Relaxed surfaces of KGe5Ni10 (P4/m)

Miller indices refer to the conventional cell with roughly a = 8.0 Å, c = 14.6 Å. A slab's termination, or an adsorbate's site, needn't be the most stable one. Unless it was free, the lattice is the bulk crystal's, which may come from another functional.

A (001) slab (20 Ge, 4 K and 40 Ni atoms), relaxed in RPBE:
64
Lattice="8.1305 0 0 0 8.1305 0 0 0 30.8147" pbc="T T F"
K 1.765 3.058 8.224
K 6.366 5.072 8.224
Ge 7.259 2.389 10.248
Ge 0.871 5.742 10.248
Ge 2.48 0.693 10.296
Ge 4.065 4.065 10.299
Ge 5.651 7.437 10.296
Ni 0.805 1.612 11.801
Ni 3.24 2.424 11.828
Ni 5.696 3.262 11.848
Ni 0 4.065 11.787
Ni 2.435 4.869 11.848
Ni 4.89 5.706 11.828
Ni 7.326 6.518 11.801
Ni 4.065 0 11.918
Ni 6.497 0.836 11.887
Ni 1.633 7.295 11.887
Ge 0 0 13.578
Ge 4.87 1.645 13.592
Ge 1.615 3.245 13.561
Ge 6.515 4.886 13.561
Ge 3.26 6.485 13.592
Ni 2.41 0.838 13.666
Ni 7.342 2.466 13.671
Ni 4.065 4.065 13.663
Ni 0.788 5.664 13.671
Ni 5.721 7.293 13.666
Ni 4.065 0 15.374
Ni 6.503 0.814 15.386
Ni 0.814 1.627 15.428
Ni 3.253 2.439 15.412
Ni 5.691 3.253 15.402
Ni 0 4.065 15.44
Ni 2.439 4.877 15.402
Ni 4.877 5.691 15.412
Ni 7.317 6.503 15.428
Ni 1.627 7.317 15.386
Ni 2.466 0.788 17.144
Ni 7.293 2.41 17.149
Ni 0.838 5.721 17.149
Ni 5.664 7.342 17.144
Ge 0 0 17.237
Ge 1.645 3.26 17.223
Ni 4.065 4.065 17.152
Ge 6.485 4.87 17.223
Ge 4.886 1.615 17.254
Ge 3.245 6.515 17.254
Ni 0.836 1.633 18.927
Ni 0 4.065 18.896
Ni 7.295 6.497 18.927
Ni 4.065 0 19.028
Ni 6.518 0.805 19.014
Ni 3.262 2.435 18.966
Ni 5.706 3.24 18.987
Ni 2.424 4.89 18.987
Ni 4.869 5.696 18.966
Ni 1.612 7.326 19.014
Ge 7.437 2.48 20.519
Ge 4.065 4.065 20.516
Ge 0.693 5.651 20.519
Ge 2.389 0.871 20.567
Ge 5.742 7.259 20.567
K 5.072 1.765 22.591
K 3.058 6.366 22.591

A (001) slab with H added as an adsorbate (20 Ge, 1 H, 4 K and 40 Ni atoms), relaxed in RPBE with the first 57 atoms held:
65
Lattice="8.1305 0 0 0 8.1305 0 0 0 30.8147" pbc="T T F"
K 1.765 3.058 6.974
K 6.366 5.072 6.974
Ge 2.48 0.693 9.046
Ge 7.259 2.389 8.998
Ge 4.065 4.065 9.049
Ge 0.871 5.742 8.998
Ge 5.651 7.437 9.046
Ni 0 4.065 10.537
Ni 6.497 0.836 10.637
Ni 0.805 1.612 10.551
Ni 3.24 2.424 10.578
Ni 5.696 3.262 10.598
Ni 2.435 4.869 10.598
Ni 4.89 5.706 10.578
Ni 7.326 6.518 10.551
Ni 1.633 7.295 10.637
Ni 4.065 0 10.668
Ge 0 0 12.328
Ge 4.87 1.645 12.342
Ge 1.615 3.245 12.311
Ge 6.515 4.886 12.311
Ge 3.26 6.485 12.342
Ni 2.41 0.838 12.416
Ni 7.342 2.466 12.421
Ni 4.065 4.065 12.413
Ni 0.788 5.664 12.421
Ni 5.721 7.293 12.416
Ni 4.065 0 14.124
Ni 6.503 0.814 14.136
Ni 1.627 7.317 14.136
Ni 0.814 1.627 14.178
Ni 3.253 2.439 14.162
Ni 5.691 3.253 14.152
Ni 0 4.065 14.19
Ni 2.439 4.877 14.152
Ni 4.877 5.691 14.162
Ni 7.317 6.503 14.178
Ni 2.466 0.788 15.894
Ni 7.293 2.41 15.899
Ni 4.065 4.065 15.902
Ni 0.838 5.721 15.899
Ni 5.664 7.342 15.894
Ge 0 0 15.987
Ge 4.886 1.615 16.004
Ge 1.645 3.26 15.973
Ge 6.485 4.87 15.973
Ge 3.245 6.515 16.004
Ni 0 4.065 17.646
Ni 0.836 1.633 17.677
Ni 3.262 2.435 17.716
Ni 5.706 3.24 17.737
Ni 2.424 4.89 17.737
Ni 4.869 5.696 17.716
Ni 7.295 6.497 17.677
Ni 4.065 0 17.778
Ni 6.518 0.805 17.764
Ni 1.612 7.326 17.764
Ge 0.716 5.659 19.174
Ge 2.382 0.865 19.322
Ge 7.441 2.479 19.271
Ge 4.058 4.068 19.267
Ge 5.748 7.262 19.312
H 0.655 5.614 20.768
K 5.075 1.777 21.332
K 3.149 6.392 21.33

A (001) slab with H added as an adsorbate (20 Ge, 1 H, 4 K and 40 Ni atoms), relaxed in RPBE with the first 57 atoms held:
65
Lattice="8.1305 0 0 0 8.1305 0 0 0 30.8147" pbc="T T F"
K 1.765 3.058 6.974
K 6.366 5.072 6.974
Ge 2.48 0.693 9.046
Ge 7.259 2.389 8.998
Ge 4.065 4.065 9.049
Ge 0.871 5.742 8.998
Ge 5.651 7.437 9.046
Ni 0 4.065 10.537
Ni 6.497 0.836 10.637
Ni 0.805 1.612 10.551
Ni 3.24 2.424 10.578
Ni 5.696 3.262 10.598
Ni 2.435 4.869 10.598
Ni 4.89 5.706 10.578
Ni 7.326 6.518 10.551
Ni 1.633 7.295 10.637
Ni 4.065 0 10.668
Ge 0 0 12.328
Ge 4.87 1.645 12.342
Ge 1.615 3.245 12.311
Ge 6.515 4.886 12.311
Ge 3.26 6.485 12.342
Ni 2.41 0.838 12.416
Ni 7.342 2.466 12.421
Ni 4.065 4.065 12.413
Ni 0.788 5.664 12.421
Ni 5.721 7.293 12.416
Ni 4.065 0 14.124
Ni 6.503 0.814 14.136
Ni 1.627 7.317 14.136
Ni 0.814 1.627 14.178
Ni 3.253 2.439 14.162
Ni 5.691 3.253 14.152
Ni 0 4.065 14.19
Ni 2.439 4.877 14.152
Ni 4.877 5.691 14.162
Ni 7.317 6.503 14.178
Ni 2.466 0.788 15.894
Ni 7.293 2.41 15.899
Ni 4.065 4.065 15.902
Ni 0.838 5.721 15.899
Ni 5.664 7.342 15.894
Ge 0 0 15.987
Ge 4.886 1.615 16.004
Ge 1.645 3.26 15.973
Ge 6.485 4.87 15.973
Ge 3.245 6.515 16.004
Ni 0 4.065 17.646
Ni 0.836 1.633 17.677
Ni 3.262 2.435 17.716
Ni 5.706 3.24 17.737
Ni 2.424 4.89 17.737
Ni 4.869 5.696 17.716
Ni 7.295 6.497 17.677
Ni 4.065 0 17.778
Ni 6.518 0.805 17.764
Ni 1.612 7.326 17.764
Ge 5.729 7.272 19.201
Ge 2.397 0.862 19.321
Ge 7.431 2.474 19.277
Ge 4.067 4.073 19.265
Ge 0.694 5.651 19.27
H 5.676 7.254 20.831
K 5.046 1.804 21.347
K 3.012 6.356 21.358

A (001) slab with H added as an adsorbate (20 Ge, 1 H, 4 K and 40 Ni atoms), relaxed in RPBE with the first 57 atoms held:
65
Lattice="8.1305 0 0 0 8.1305 0 0 0 30.8147" pbc="T T F"
K 1.765 3.058 6.974
K 6.366 5.072 6.974
Ge 2.48 0.693 9.046
Ge 7.259 2.389 8.998
Ge 4.065 4.065 9.049
Ge 0.871 5.742 8.998
Ge 5.651 7.437 9.046
Ni 0 4.065 10.537
Ni 6.497 0.836 10.637
Ni 0.805 1.612 10.551
Ni 3.24 2.424 10.578
Ni 5.696 3.262 10.598
Ni 2.435 4.869 10.598
Ni 4.89 5.706 10.578
Ni 7.326 6.518 10.551
Ni 1.633 7.295 10.637
Ni 4.065 0 10.668
Ge 0 0 12.328
Ge 4.87 1.645 12.342
Ge 1.615 3.245 12.311
Ge 6.515 4.886 12.311
Ge 3.26 6.485 12.342
Ni 2.41 0.838 12.416
Ni 7.342 2.466 12.421
Ni 4.065 4.065 12.413
Ni 0.788 5.664 12.421
Ni 5.721 7.293 12.416
Ni 4.065 0 14.124
Ni 6.503 0.814 14.136
Ni 1.627 7.317 14.136
Ni 0.814 1.627 14.178
Ni 3.253 2.439 14.162
Ni 5.691 3.253 14.152
Ni 0 4.065 14.19
Ni 2.439 4.877 14.152
Ni 4.877 5.691 14.162
Ni 7.317 6.503 14.178
Ni 2.466 0.788 15.894
Ni 7.293 2.41 15.899
Ni 4.065 4.065 15.902
Ni 0.838 5.721 15.899
Ni 5.664 7.342 15.894
Ge 0 0 15.987
Ge 4.886 1.615 16.004
Ge 1.645 3.26 15.973
Ge 6.485 4.87 15.973
Ge 3.245 6.515 16.004
Ni 0 4.065 17.646
Ni 0.836 1.633 17.677
Ni 3.262 2.435 17.716
Ni 5.706 3.24 17.737
Ni 2.424 4.89 17.737
Ni 4.869 5.696 17.716
Ni 7.295 6.497 17.677
Ni 4.065 0 17.778
Ni 6.518 0.805 17.764
Ni 1.612 7.326 17.764
Ge 4.065 4.065 19.161
Ge 2.394 0.881 19.315
Ge 7.438 2.489 19.275
Ge 0.692 5.641 19.275
Ge 5.737 7.25 19.315
H 4.065 4.065 20.795
K 5.127 1.694 21.336
K 3.004 6.436 21.336
